Relaxed structures: Sr2AlTaO6

Hydrostatic pressure was applied to Sr2AlTaO6. The atoms and the lattice relaxed at each pressure.

Sr2AlTaO6 (Fm-3m), relaxed in vdW-DF-C09 (SIESTA):
{"group": "Fm-3m", "cell": {"a": 7.795}, "sites": [["Al", "4a", 0, 0, 0], ["O", "24e", 0, 0, 0.246], ["Sr", "8c", 0.25, 0.25, 0.25], ["Ta", "4b", 0, 0, 0.5]]}

Sr2AlTaO6 (Fm-3m), at 2 GPa, relaxed in HSE06 (VASP):
{"group": "Fm-3m", "cell": {"a": 7.758}, "sites": [["Al", "4a", 0, 0, 0], ["O", "24e", 0, 0, 0.2458], ["Sr", "8c", 0.25, 0.25, 0.25], ["Ta", "4b", 0, 0, 0.5]]}

Sr2AlTaO6 (Fm-3m), at 2 GPa, relaxed in PBEsol (VASP):
{"group": "Fm-3m", "cell": {"a": 7.75}, "sites": [["Al", "4a", 0, 0, 0], ["O", "24e", 0, 0, 0.2451], ["Sr", "8c", 0.25, 0.25, 0.25], ["Ta", "4b", 0, 0, 0.5]]}

Sr2AlTaO6 (Fm-3m), at 2 GPa, relaxed in r2SCAN (VASP):
{"group": "Fm-3m", "cell": {"a": 7.768}, "sites": [["Al", "4a", 0, 0, 0], ["O", "24e", 0, 0, 0.2451], ["Sr", "8c", 0.25, 0.25, 0.25], ["Ta", "4b", 0, 0, 0.5]]}

Sr2AlTaO6 (Fm-3m), at 2 GPa, relaxed in LDA (GPAW):
{"group": "Fm-3m", "cell": {"a": 7.678}, "sites": [["Al", "4a", 0, 0, 0], ["O", "24e", 0, 0, 0.2453], ["Sr", "8c", 0.25, 0.25, 0.25], ["Ta", "4b", 0, 0, 0.5]]}

Sr2AlTaO6 (Fm-3m), at 2 GPa, relaxed in vdW-DF-C09 (SIESTA):
{"group": "Fm-3m", "cell": {"a": 7.767}, "sites": [["Al", "4a", 0, 0, 0], ["O", "24e", 0, 0, 0.2457], ["Sr", "8c", 0.25, 0.25, 0.25], ["Ta", "4b", 0, 0, 0.5]]}

Sr2AlTaO6 (Fm-3m), at 4 GPa, relaxed in HSE06 (VASP):
{"group": "Fm-3m", "cell": {"a": 7.732}, "sites": [["Al", "4a", 0, 0, 0], ["O", "24e", 0, 0, 0.2455], ["Sr", "8c", 0.25, 0.25, 0.25], ["Ta", "4b", 0, 0, 0.5]]}

Sr2AlTaO6 (Fm-3m), at 4 GPa, relaxed in PBEsol (VASP):
{"group": "Fm-3m", "cell": {"a": 7.724}, "sites": [["Al", "4a", 0, 0, 0], ["O", "24e", 0, 0, 0.2449], ["Sr", "8c", 0.25, 0.25, 0.25], ["Ta", "4b", 0, 0, 0.5]]}

Sr2AlTaO6 (Fm-3m), at 4 GPa, relaxed in r2SCAN (VASP):
{"group": "Fm-3m", "cell": {"a": 7.742}, "sites": [["Al", "4a", 0, 0, 0], ["O", "24e", 0, 0, 0.2449], ["Sr", "8c", 0.25, 0.25, 0.25], ["Ta", "4b", 0, 0, 0.5]]}

Sr2AlTaO6 (Fm-3m), at 4 GPa, relaxed in LDA (GPAW):
{"group": "Fm-3m", "cell": {"a": 7.654}, "sites": [["Al", "4a", 0, 0, 0], ["O", "24e", 0, 0, 0.2451], ["Sr", "8c", 0.25, 0.25, 0.25], ["Ta", "4b", 0, 0, 0.5]]}

Sr2AlTaO6 (Fm-3m), at 4 GPa, relaxed in vdW-DF-C09 (SIESTA):
{"group": "Fm-3m", "cell": {"a": 7.741}, "sites": [["Al", "4a", 0, 0, 0], ["O", "24e", 0, 0, 0.2455], ["Sr", "8c", 0.25, 0.25, 0.25], ["Ta", "4b", 0, 0, 0.5]]}

Sr2AlTaO6 (Fm-3m), at 8 GPa, relaxed in HSE06 (VASP):
{"group": "Fm-3m", "cell": {"a": 7.684}, "sites": [["Al", "4a", 0, 0, 0], ["O", "24e", 0, 0, 0.245], ["Sr", "8c", 0.25, 0.25, 0.25], ["Ta", "4b", 0, 0, 0.5]]}

Sr2AlTaO6 (Fm-3m), at 8 GPa, relaxed in PBEsol (VASP):
{"group": "Fm-3m", "cell": {"a": 7.675}, "sites": [["Al", "4a", 0, 0, 0], ["O", "24e", 0, 0, 0.2444], ["Sr", "8c", 0.25, 0.25, 0.25], ["Ta", "4b", 0, 0, 0.5]]}

Sr2AlTaO6 (Fm-3m), at 8 GPa, relaxed in r2SCAN (VASP):
{"group": "Fm-3m", "cell": {"a": 7.694}, "sites": [["Al", "4a", 0, 0, 0], ["O", "24e", 0, 0, 0.2445], ["Sr", "8c", 0.25, 0.25, 0.25], ["Ta", "4b", 0, 0, 0.5]]}

Sr2AlTaO6 (Fm-3m), at 8 GPa, relaxed in LDA (GPAW):
{"group": "Fm-3m", "cell": {"a": 7.609}, "sites": [["Al", "4a", 0, 0, 0], ["O", "24e", 0, 0, 0.2447], ["Sr", "8c", 0.25, 0.25, 0.25], ["Ta", "4b", 0, 0, 0.5]]}

Sr2AlTaO6 (Fm-3m), at 8 GPa, relaxed in vdW-DF-C09 (SIESTA):
{"group": "Fm-3m", "cell": {"a": 7.692}, "sites": [["Al", "4a", 0, 0, 0], ["O", "24e", 0, 0, 0.245], ["Sr", "8c", 0.25, 0.25, 0.25], ["Ta", "4b", 0, 0, 0.5]]}
